Relaxed structures from a DFT study of cod adsorbed on Ru(0001)

They can include metastable forms and reference structures, such as a clean host or a free molecule. Learned potentials proposed many of the starting structures, and made any amorphous part.

A slab (C8H12Ru64), relaxed in rev-vdW-DF2 with the first 32 atoms held:
84
Lattice="10.8425 0 0 -5.4212 9.3898 0 0 0 25" pbc="T T F"
Ru 0 1.565 6
Ru 2.711 1.565 6
Ru 5.421 1.565 6
Ru 8.132 1.565 6
Ru -1.355 3.912 6
Ru 1.355 3.912 6
Ru 4.066 3.912 6
Ru 6.777 3.912 6
Ru -2.711 6.26 6
Ru 0 6.26 6
Ru 2.711 6.26 6
Ru 5.421 6.26 6
Ru -4.066 8.607 6
Ru -1.355 8.607 6
Ru 1.355 8.607 6
Ru 4.066 8.607 6
Ru 1.355 0.783 8.138
Ru 4.066 0.783 8.138
Ru 6.777 0.783 8.138
Ru 9.487 0.783 8.138
Ru 0 3.13 8.138
Ru 2.711 3.13 8.138
Ru 5.421 3.13 8.138
Ru 8.132 3.13 8.138
Ru -1.355 5.477 8.138
Ru 1.355 5.477 8.138
Ru 4.066 5.477 8.138
Ru 6.777 5.477 8.138
Ru -2.711 7.825 8.138
Ru 0 7.825 8.138
Ru 2.711 7.825 8.138
Ru 5.421 7.825 8.138
Ru 0.009 1.558 10.271
Ru 2.716 1.57 10.261
Ru 5.437 1.556 10.263
Ru 8.142 1.558 10.269
Ru -1.344 3.906 10.266
Ru 1.369 3.889 10.262
Ru 4.072 3.911 10.256
Ru 6.783 3.91 10.264
Ru -2.69 6.256 10.273
Ru 0.008 6.276 10.258
Ru 2.722 6.257 10.266
Ru 5.425 6.257 10.26
Ru -4.063 8.596 10.271
Ru -1.33 8.592 10.265
Ru 1.345 8.59 10.27
Ru 4.088 8.605 10.275
Ru 1.327 0.799 12.322
Ru 4.099 0.817 12.341
Ru 6.813 0.837 12.321
Ru 9.513 0.794 12.325
Ru 0.003 3.092 12.318
Ru 2.715 3.128 12.319
Ru 8.135 3.129 12.318
Ru 5.43 3.157 12.312
Ru -1.386 5.427 12.321
Ru 1.361 5.446 12.336
Ru 4.1 5.459 12.32
Ru 6.77 5.465 12.318
Ru 5.427 7.818 12.327
Ru -2.715 7.781 12.366
Ru 2.732 7.846 12.358
Ru 0.006 7.826 12.792
H 3.839 0.746 14.164
H 1.556 5.524 14.177
H 2.657 7.513 14.238
H -2.7 8.147 14.216
C 0.803 6.423 14.303
C -0.831 9.226 14.298
C 1.521 7.68 14.392
C -1.554 7.971 14.369
H 6.07 1.224 14.928
H -0.714 5.042 14.868
C 5.628 0.287 15.313
C -0.263 5.964 15.284
C -1.369 6.999 15.53
C 1.324 8.652 15.551
H -2.319 6.473 15.707
H 2.27 9.187 15.726
H 0.213 5.661 16.238
H 5.128 0.554 16.265
H -1.159 7.585 16.442
H 1.125 8.061 16.462

A slab (C8H12Ru64), relaxed in rev-vdW-DF2 with the first 32 atoms held:
84
Lattice="10.8425 0 0 -5.4212 9.3898 0 0 0 25" pbc="T T F"
Ru 0 1.565 6
Ru 2.711 1.565 6
Ru 5.421 1.565 6
Ru 8.132 1.565 6
Ru -1.355 3.912 6
Ru 1.355 3.912 6
Ru 4.066 3.912 6
Ru 6.777 3.912 6
Ru -2.711 6.26 6
Ru 0 6.26 6
Ru 2.711 6.26 6
Ru 5.421 6.26 6
Ru -4.066 8.607 6
Ru -1.355 8.607 6
Ru 1.355 8.607 6
Ru 4.066 8.607 6
Ru 1.355 0.783 8.138
Ru 4.066 0.783 8.138
Ru 6.777 0.783 8.138
Ru 9.487 0.783 8.138
Ru 0 3.13 8.138
Ru 2.711 3.13 8.138
Ru 5.421 3.13 8.138
Ru 8.132 3.13 8.138
Ru -1.355 5.477 8.138
Ru 1.355 5.477 8.138
Ru 4.066 5.477 8.138
Ru 6.777 5.477 8.138
Ru -2.711 7.825 8.138
Ru 0 7.825 8.138
Ru 2.711 7.825 8.138
Ru 5.421 7.825 8.138
Ru -1.346 8.594 10.24
Ru 0.014 1.557 10.288
Ru 2.723 1.564 10.28
Ru 5.425 1.551 10.269
Ru 8.139 1.561 10.275
Ru -1.349 3.919 10.271
Ru 1.372 3.897 10.265
Ru 4.072 3.904 10.26
Ru 6.787 3.91 10.261
Ru 5.431 6.248 10.274
Ru -2.694 6.25 10.253
Ru 0.005 6.263 10.272
Ru 2.728 6.257 10.27
Ru -4.066 8.609 10.27
Ru 1.351 8.591 10.269
Ru 4.076 8.602 10.278
Ru 1.356 0.79 12.327
Ru 4.065 0.78 12.342
Ru 6.815 0.796 12.316
Ru 9.49 0.769 12.329
Ru -0.003 3.107 12.341
Ru 2.743 3.102 12.325
Ru 5.423 3.133 12.325
Ru 8.109 3.089 12.318
Ru 1.398 5.47 12.322
Ru 4.097 5.47 12.325
Ru 6.76 5.464 12.313
Ru -2.728 7.817 12.324
Ru 2.744 7.844 12.32
Ru 5.414 7.815 12.326
Ru -1.347 5.428 12.446
Ru 0.033 7.821 12.456
H 1.788 5.35 14.196
H -3.091 7.884 14.22
C -0.385 4.783 14.32
C -0.92 8.427 14.347
H 4.388 0.156 14.394
H -0.276 3.659 14.368
C -1.75 5.182 14.569
C 0.44 8.021 14.593
H -2.424 4.32 14.691
H 1.121 8.875 14.722
C 0.865 5.426 14.885
C -2.173 7.78 14.905
C -2.196 6.345 15.442
C 0.877 6.846 15.454
H 1.238 4.742 15.675
H -3.252 6.153 15.698
H 1.929 7.037 15.727
H -2.532 8.444 15.719
H -1.65 6.308 16.401
H 0.319 6.862 16.406

A slab (C8H12Ru64), relaxed in rev-vdW-DF2 with the first 32 atoms held:
84
Lattice="10.8425 0 0 -5.4212 9.3898 0 0 0 25" pbc="T T F"
Ru 0 1.565 6
Ru 2.711 1.565 6
Ru 5.421 1.565 6
Ru 8.132 1.565 6
Ru -1.355 3.912 6
Ru 1.355 3.912 6
Ru 4.066 3.912 6
Ru 6.777 3.912 6
Ru -2.711 6.26 6
Ru 0 6.26 6
Ru 2.711 6.26 6
Ru 5.421 6.26 6
Ru -4.066 8.607 6
Ru -1.355 8.607 6
Ru 1.355 8.607 6
Ru 4.066 8.607 6
Ru 1.355 0.783 8.138
Ru 4.066 0.783 8.138
Ru 6.777 0.783 8.138
Ru 9.487 0.783 8.138
Ru 0 3.13 8.138
Ru 2.711 3.13 8.138
Ru 5.421 3.13 8.138
Ru 8.132 3.13 8.138
Ru -1.355 5.477 8.138
Ru 1.355 5.477 8.138
Ru 4.066 5.477 8.138
Ru 6.777 5.477 8.138
Ru -2.711 7.825 8.138
Ru 0 7.825 8.138
Ru 2.711 7.825 8.138
Ru 5.421 7.825 8.138
Ru 1.36 3.927 10.241
Ru -0.004 1.548 10.259
Ru 2.714 1.551 10.265
Ru 5.428 1.561 10.265
Ru 8.139 1.561 10.259
Ru -1.35 3.912 10.268
Ru 4.059 3.914 10.274
Ru 6.784 3.911 10.265
Ru 0.024 6.242 10.286
Ru 2.709 6.243 10.26
Ru 5.423 6.247 10.261
Ru -2.709 6.255 10.281
Ru -4.056 8.602 10.273
Ru -1.352 8.609 10.272
Ru 1.35 8.606 10.263
Ru 4.075 8.613 10.261
Ru 1.347 0.739 12.32
Ru 4.063 0.783 12.322
Ru 6.769 0.81 12.321
Ru 9.489 0.784 12.321
Ru 0.013 3.104 12.32
Ru 2.731 3.103 12.326
Ru 5.447 3.131 12.322
Ru 8.111 3.112 12.325
Ru 6.767 5.469 12.327
Ru -2.721 7.836 12.327
Ru 2.702 7.834 12.323
Ru 5.454 7.838 12.314
Ru -0.032 7.88 12.324
Ru 4.065 5.436 12.404
Ru -1.378 5.498 12.361
Ru 1.292 5.552 12.675
H 3.001 7.755 14.08
H 0.114 3.145 14.154
C 0.835 4.084 14.219
C 2.388 6.726 14.237
H -1.072 5.058 14.337
H 2.582 2.81 14.372
C 0.037 5.276 14.446
C 3.461 5.732 14.495
H 4.411 6.208 14.811
C 2.052 3.603 14.992
H 0.963 8.143 14.96
C 1.41 7.201 15.325
C 3.112 4.607 15.452
C 0.285 6.209 15.616
H 4.026 4.034 15.678
H -0.642 6.756 15.844
H 1.716 2.993 15.855
H 1.975 7.456 16.242
H 2.791 5.057 16.413
H 0.514 5.593 16.504

A slab (C8H12Ru64), relaxed in rev-vdW-DF2 with the first 32 atoms held:
84
Lattice="10.8425 0 0 -5.4212 9.3898 0 0 0 25" pbc="T T F"
Ru 0 1.565 6
Ru 2.711 1.565 6
Ru 5.421 1.565 6
Ru 8.132 1.565 6
Ru -1.355 3.912 6
Ru 1.355 3.912 6
Ru 4.066 3.912 6
Ru 6.777 3.912 6
Ru -2.711 6.26 6
Ru 0 6.26 6
Ru 2.711 6.26 6
Ru 5.421 6.26 6
Ru -4.066 8.607 6
Ru -1.355 8.607 6
Ru 1.355 8.607 6
Ru 4.066 8.607 6
Ru 1.355 0.783 8.138
Ru 4.066 0.783 8.138
Ru 6.777 0.783 8.138
Ru 9.487 0.783 8.138
Ru 0 3.13 8.138
Ru 2.711 3.13 8.138
Ru 5.421 3.13 8.138
Ru 8.132 3.13 8.138
Ru -1.355 5.477 8.138
Ru 1.355 5.477 8.138
Ru 4.066 5.477 8.138
Ru 6.777 5.477 8.138
Ru -2.711 7.825 8.138
Ru 0 7.825 8.138
Ru 2.711 7.825 8.138
Ru 5.421 7.825 8.138
Ru 0.021 1.561 10.273
Ru 2.719 1.581 10.258
Ru 5.433 1.562 10.266
Ru 8.136 1.562 10.26
Ru -1.352 3.901 10.271
Ru 1.38 3.897 10.265
Ru 4.055 3.895 10.27
Ru 6.799 3.91 10.274
Ru -2.702 6.253 10.271
Ru 0.005 6.265 10.261
Ru 2.727 6.25 10.263
Ru 5.431 6.253 10.269
Ru -4.055 8.601 10.267
Ru -1.342 8.584 10.262
Ru 1.361 8.606 10.256
Ru 4.073 8.605 10.264
Ru 1.325 0.732 12.321
Ru 4.073 0.751 12.337
Ru 6.811 0.764 12.32
Ru 9.481 0.77 12.318
Ru 8.138 3.123 12.327
Ru -1.384 5.494 12.322
Ru 1.389 5.512 12.342
Ru 4.103 5.532 12.321
Ru 6.802 5.489 12.324
Ru -2.707 7.787 12.318
Ru 0.005 7.823 12.319
Ru 5.424 7.824 12.319
Ru 2.72 7.851 12.312
Ru -0.004 3.086 12.366
Ru 5.443 3.152 12.358
Ru 2.717 3.131 12.792
H 4.27 0.831 14.178
H 5.369 2.821 14.238
H 0.01 3.449 14.215
H 1.126 5.438 14.164
C 3.515 1.73 14.303
C 1.878 4.529 14.298
C 4.232 2.988 14.392
C 1.156 3.273 14.368
H 2.006 0.344 14.879
H 3.353 5.921 14.934
C 2.452 1.271 15.288
C 2.914 4.98 15.315
C 1.342 2.302 15.53
C 4.035 3.958 15.551
H 0.393 1.772 15.703
H 4.979 4.496 15.725
H 2.932 0.977 16.243
H 2.411 5.242 16.267
H 1.545 2.889 16.442
H 3.839 3.367 16.463

A slab (C8H12Ru64), relaxed in rev-vdW-DF2 with the first 32 atoms held:
84
Lattice="10.8425 0 0 -5.4212 9.3898 0 0 0 25" pbc="T T F"
Ru 0 1.565 6
Ru 2.711 1.565 6
Ru 5.421 1.565 6
Ru 8.132 1.565 6
Ru -1.355 3.912 6
Ru 1.355 3.912 6
Ru 4.066 3.912 6
Ru 6.777 3.912 6
Ru -2.711 6.26 6
Ru 0 6.26 6
Ru 2.711 6.26 6
Ru 5.421 6.26 6
Ru -4.066 8.607 6
Ru -1.355 8.607 6
Ru 1.355 8.607 6
Ru 4.066 8.607 6
Ru 1.355 0.783 8.138
Ru 4.066 0.783 8.138
Ru 6.777 0.783 8.138
Ru 9.487 0.783 8.138
Ru 0 3.13 8.138
Ru 2.711 3.13 8.138
Ru 5.421 3.13 8.138
Ru 8.132 3.13 8.138
Ru -1.355 5.477 8.138
Ru 1.355 5.477 8.138
Ru 4.066 5.477 8.138
Ru 6.777 5.477 8.138
Ru -2.711 7.825 8.138
Ru 0 7.825 8.138
Ru 2.711 7.825 8.138
Ru 5.421 7.825 8.138
Ru 5.431 1.556 10.227
Ru -1.337 8.604 10.245
Ru 1.349 8.61 10.247
Ru 0.006 1.548 10.285
Ru 2.717 1.565 10.259
Ru 8.137 1.564 10.264
Ru -1.344 3.906 10.273
Ru 1.358 3.904 10.272
Ru 4.073 3.912 10.265
Ru 6.782 3.908 10.269
Ru -2.703 6.242 10.268
Ru 2.716 6.24 10.266
Ru 0.005 6.281 10.28
Ru 5.427 6.26 10.265
Ru -4.065 8.594 10.278
Ru 4.081 8.597 10.277
Ru 1.342 0.783 12.328
Ru 4.069 0.784 12.34
Ru 9.509 0.785 12.33
Ru 0.003 3.111 12.33
Ru 5.427 3.137 12.314
Ru 8.144 3.149 12.327
Ru 2.708 3.151 12.322
Ru -1.351 5.426 12.327
Ru 1.352 5.423 12.324
Ru 4.08 5.455 12.333
Ru 6.765 5.455 12.333
Ru -2.683 7.787 12.337
Ru 2.69 7.781 12.33
Ru 5.424 7.815 12.338
Ru 6.783 0.8 12.371
Ru 0.001 7.831 12.541
H -2.426 7.747 14.209
H 2.497 7.705 14.164
C 1.4 8.146 14.234
C -1.35 8.202 14.283
C 6.986 0.229 14.446
C 3.877 0.287 14.415
H 2.802 0.52 14.576
H 8.056 0.465 14.62
H 4.511 2.203 15.065
H 1.06 6.212 15.102
C 0.804 7.259 15.338
C 4.677 1.155 15.372
H -1.176 6.386 15.44
C -0.729 7.394 15.441
C 6.188 0.915 15.542
H 6.664 1.888 15.74
H 1.29 7.493 16.305
H 4.21 1.075 16.375
H -1.02 7.869 16.396
H 6.345 0.318 16.462
